Relaxed structures from a DFT study of interstitial H in amorphous InGaZnO4 (cooled at 3 K/ps)

They can include metastable forms and reference structures, such as a clean host or a free molecule. Learned potentials proposed many of the starting structures, and made any amorphous part.

A periodic cell (Ga24HIn24O96Zn24, charge -1), relaxed in r2SCAN:
169
Lattice="12.7568 0 0 0 12.7568 0 0 0 12.7568" pbc="T T T"
O 9.652 1.151 0.224
O 12.413 8.276 0.169
O 2.534 8.704 0.347
O 4.892 10.336 0.31
H 3.799 12.591 0.347
O 4.941 3.928 0.351
O 5.161 7.316 0.442
Ga 8.599 9.025 0.428
O 9.896 10.477 0.431
O 2.855 12.472 0.542
O 5.362 0.763 0.628
O 1.688 5.459 0.639
O 9.556 7.445 0.678
Zn 12.597 4.748 0.961
Ga 4.268 8.75 1.043
Zn 5.262 5.62 1.228
In 11.917 10.157 1.199
O 11.779 3.025 1.35
Ga 8.416 4.37 1.318
In 6.298 11.657 1.251
Zn 5.753 2.509 1.417
O 2.565 2.391 1.495
In 1.195 7.491 1.52
Zn 12.447 1.058 1.645
O 7.13 5.567 1.773
O 7.635 2.764 1.923
O 7.702 9.689 1.928
Zn 8.947 1.257 1.994
Zn 2.561 4.31 2.017
O 12.224 6.207 2.204
O 11.448 12.098 2.236
O 7.891 12.451 2.422
O 9.725 4.809 2.539
In 3.476 0.783 2.611
O 0.592 9.351 2.636
In 10.288 6.932 2.703
In 9.349 10.954 2.662
O 10.664 9.246 2.812
O 4.184 5.252 2.883
O 3.947 8.905 2.855
O 5.015 12.089 2.958
O 4.95 2.304 3.187
In 11.094 3.33 3.326
O 2.088 6.825 3.284
In 1.827 11.043 3.305
O 12.581 1.441 3.571
O 1.332 3.915 3.553
Ga 7.144 6.061 3.553
Ga 3.934 7.161 3.657
O 9.59 1.958 3.757
O 5.847 7.32 3.814
O 8.53 7.259 3.764
Zn 7.249 8.801 3.778
Zn 7.73 2.808 3.941
Zn 4.641 10.385 3.94
Ga 4.796 3.901 4.017
Zn 6.646 12.447 4.036
Ga 12.072 9.288 4.077
Ga 11.679 12.522 4.154
In 0.536 5.751 4.26
O 6.627 4.398 4.399
Ga 1.25 2.352 4.512
O 12.004 7.406 4.531
O 6.524 10.496 4.472
O 9.892 11.785 4.516
O 2.622 1.086 4.606
O 0.028 11.053 4.611
O 11.66 4.507 4.885
O 7.312 1.207 5.003
O 3.082 10.659 5.126
O 3.648 3.94 5.456
O 3.665 7.17 5.505
In 9.324 0.853 5.713
O 11.109 9.424 5.736
O 11.395 0.645 5.839
Zn 10.326 4.761 6.196
Ga 3.116 5.564 6.221
Ga 11.223 7.647 6.182
O 8.203 9.178 6.153
Zn 9.612 10.592 6.243
O 0.816 2.55 6.311
O 8.778 3.441 6.289
O 9.76 6.586 6.294
In 2.982 12.492 6.257
Zn 7 4.411 6.429
O 1.288 5.679 6.447
O 5.214 12.27 6.506
Zn 6.275 1.16 6.599
O 6.978 6.292 6.577
In 6.603 10.489 6.628
O 1.061 8.875 6.67
In 3.118 9.154 6.72
Zn 5.33 7.184 6.808
O 8.232 12.01 6.785
Ga 8.283 7.503 6.88
O 5.178 9.052 6.892
In 12.653 10.557 6.864
Ga 12.697 1.081 7.044
O 1.017 12.33 7.043
Zn 3.865 2.813 7.06
O 5.881 2.997 7.189
Zn 0.697 4.054 7.546
O 4.403 5.588 7.547
O 10.844 11.076 7.805
O 11.751 7.481 7.906
O 3.446 1.104 7.961
O 9.793 1.33 8.011
Ga 9.336 3.124 8.048
O 10.823 4.19 8.087
O 3.211 11.006 8.07
In 0.968 7.153 8.197
O 2.931 7.75 8.331
O 2.59 3.668 8.375
O 6.569 0.929 8.641
In 4.889 12.264 8.643
O 8.509 7.86 8.686
O 12.608 1.638 8.784
In 8.309 12.429 8.832
O 6.713 10.831 8.941
Ga 6.433 2.736 9.051
Ga 3.798 4.915 9.1
Zn 10.321 7.529 9.129
O 8.043 3.641 9.24
O 0.364 5.11 9.188
O 0.246 10.321 9.258
Ga 1.939 11.131 9.365
Ga 10.928 1.29 9.641
In 2.084 1.935 9.569
Ga 11.081 10.617 9.565
O 5.059 3.755 9.737
Zn 8.058 9.366 9.691
Ga 11.455 4.595 9.873
O 9.26 10.875 10.033
O 10.118 5.946 10.302
O 1.627 12.703 10.25
O 9.081 0.855 10.407
In 3.309 7.971 10.367
O 1.208 7.346 10.454
O 5.243 8.559 10.489
O 11.1 8.838 10.494
O 10.941 2.919 10.575
O 3.441 5.798 10.644
O 11.4 12.371 10.607
Zn 8.472 4.997 10.689
O 2.491 9.974 10.742
O 4.848 12.166 10.688
In 0.446 9.131 11.12
O 6.464 2.295 11.189
O 1.403 3.179 11.221
In 1.431 5.279 11.225
In 5.933 10.404 11.15
O 3.521 1.8 11.262
O 6.747 5.513 11.286
Ga 5.611 4.081 11.458
Ga 0.282 12.493 11.485
Ga 5.125 0.994 11.584
Zn 6.292 7.337 11.601
O 7.646 8.833 11.621
Zn 8.328 2.115 11.695
O 12.077 5.252 11.838
In 9.361 12.066 11.88
In 10.972 7.045 11.982
O 7.307 11.683 12.162
O 8.97 3.906 12.37
O 0.4 10.887 12.393
Ga 2.141 2.017 12.519
Zn 10.779 2.842 12.482
Zn 2.616 10.675 12.618
O 0.471 1.072 12.679

A periodic cell (Ga24HIn24O96Zn24, charge -1), relaxed in HSE06:
169
Lattice="12.7568 0 0 0 12.7568 0 0 0 12.7568" pbc="T T T"
O 9.637 1.141 0.215
O 12.425 8.281 0.166
O 4.965 3.928 0.334
O 4.919 10.33 0.321
O 5.155 7.316 0.447
O 2.534 8.717 0.383
Ga 8.609 9.038 0.414
O 9.907 10.484 0.422
H 3.812 12.589 0.374
O 5.377 0.761 0.607
O 1.671 5.467 0.643
O 9.573 7.46 0.648
O 2.876 12.458 0.57
Zn 12.575 4.77 0.964
Ga 4.273 8.752 1.049
Zn 5.26 5.617 1.225
In 11.923 10.154 1.196
In 6.295 11.674 1.242
Ga 8.405 4.349 1.31
Zn 5.735 2.502 1.42
O 11.772 3.031 1.355
O 2.576 2.387 1.495
In 1.194 7.5 1.529
Zn 12.457 1.061 1.65
O 7.131 5.552 1.764
O 7.625 2.757 1.934
O 7.735 9.68 1.931
Zn 8.929 1.25 1.989
Zn 2.545 4.313 2.023
O 12.209 6.23 2.212
O 11.449 12.089 2.235
O 7.897 12.427 2.414
O 9.728 4.806 2.502
In 3.462 0.782 2.637
O 0.592 9.367 2.632
In 9.365 10.947 2.648
In 10.267 6.929 2.661
O 10.671 9.24 2.799
O 4.181 5.25 2.88
O 3.971 8.897 2.86
O 5.022 12.103 2.949
O 4.933 2.311 3.188
In 11.074 3.334 3.318
O 2.086 6.818 3.279
In 1.808 11.066 3.321
Ga 7.146 6.05 3.537
O 12.578 1.437 3.576
O 1.329 3.92 3.568
Ga 3.933 7.161 3.659
O 8.533 7.242 3.74
Zn 7.226 8.787 3.738
O 9.592 1.956 3.753
O 5.851 7.301 3.803
Zn 4.626 10.404 3.937
Zn 7.729 2.799 3.952
Ga 4.793 3.908 4.016
Zn 6.663 12.422 4.031
Ga 12.071 9.281 4.067
Ga 11.674 12.519 4.149
In 0.529 5.752 4.253
O 6.626 4.399 4.397
Ga 1.236 2.354 4.518
O 6.513 10.48 4.479
O 9.887 11.777 4.502
O 2.621 1.104 4.627
O 12.049 7.42 4.555
O 0.016 11.049 4.607
O 11.64 4.52 4.856
O 7.326 1.189 5.008
O 3.077 10.674 5.14
O 3.663 3.957 5.462
O 3.67 7.172 5.504
In 9.325 0.821 5.702
O 11.114 9.424 5.726
O 11.384 0.636 5.834
Zn 10.325 4.771 6.195
Ga 3.116 5.574 6.219
Ga 11.23 7.653 6.177
O 8.197 9.18 6.185
Zn 9.613 10.577 6.25
O 0.784 2.557 6.306
O 8.77 3.465 6.291
O 9.763 6.602 6.289
In 2.976 12.499 6.267
Zn 6.995 4.424 6.43
O 1.294 5.684 6.451
O 5.216 12.262 6.518
Zn 6.285 1.149 6.603
O 6.97 6.304 6.622
In 6.6 10.481 6.627
O 1.072 8.906 6.705
In 3.119 9.177 6.731
Zn 5.315 7.189 6.838
In 12.655 10.568 6.849
O 8.239 12.005 6.793
Ga 8.287 7.503 6.896
O 5.167 9.063 6.91
Ga 12.685 1.083 7.038
O 1.007 12.337 7.016
Zn 3.867 2.818 7.064
O 5.882 2.991 7.189
Zn 0.713 4.062 7.549
O 4.374 5.592 7.565
O 10.864 11.054 7.803
O 11.765 7.466 7.893
O 3.448 1.098 7.959
O 9.79 1.333 8.009
Ga 9.331 3.121 8.036
O 10.813 4.187 8.087
O 3.204 11.019 8.085
In 0.973 7.162 8.195
O 2.925 7.763 8.325
O 2.588 3.648 8.388
O 6.568 0.925 8.639
In 4.892 12.259 8.638
O 8.536 7.866 8.692
O 12.605 1.625 8.78
In 8.3 12.423 8.833
O 6.721 10.83 8.944
Ga 6.428 2.732 9.043
Ga 3.786 4.9 9.111
Zn 10.343 7.52 9.126
O 8.042 3.625 9.236
O 0.361 5.111 9.198
O 0.248 10.335 9.289
Ga 1.942 11.127 9.386
Ga 10.926 1.291 9.634
In 2.084 1.926 9.577
Ga 11.093 10.624 9.566
O 5.062 3.757 9.739
Zn 8.066 9.368 9.694
Ga 11.454 4.588 9.865
O 9.275 10.881 10.026
O 10.131 5.941 10.306
In 3.307 7.972 10.345
O 1.62 12.705 10.251
O 9.081 0.839 10.396
O 1.21 7.358 10.447
O 5.226 8.57 10.507
O 11.113 8.832 10.495
O 10.946 2.916 10.575
O 3.411 5.807 10.628
O 11.401 12.381 10.609
Zn 8.479 4.995 10.677
O 4.872 12.164 10.674
O 2.492 9.966 10.754
In 0.452 9.134 11.123
O 6.456 2.287 11.174
O 1.425 3.188 11.221
In 1.421 5.286 11.231
In 5.931 10.403 11.159
O 3.508 1.774 11.261
O 6.752 5.521 11.267
Ga 5.642 4.078 11.45
Ga 0.279 12.494 11.486
Ga 5.117 0.991 11.573
Zn 6.285 7.343 11.608
O 7.642 8.841 11.621
Zn 8.324 2.104 11.67
O 12.079 5.269 11.842
In 9.358 12.062 11.872
In 10.99 7.06 11.966
O 7.318 11.66 12.17
O 8.951 3.888 12.363
O 0.395 10.889 12.393
Ga 2.143 2.023 12.522
Zn 10.763 2.83 12.486
Zn 2.607 10.674 12.635
O 0.485 1.066 12.683
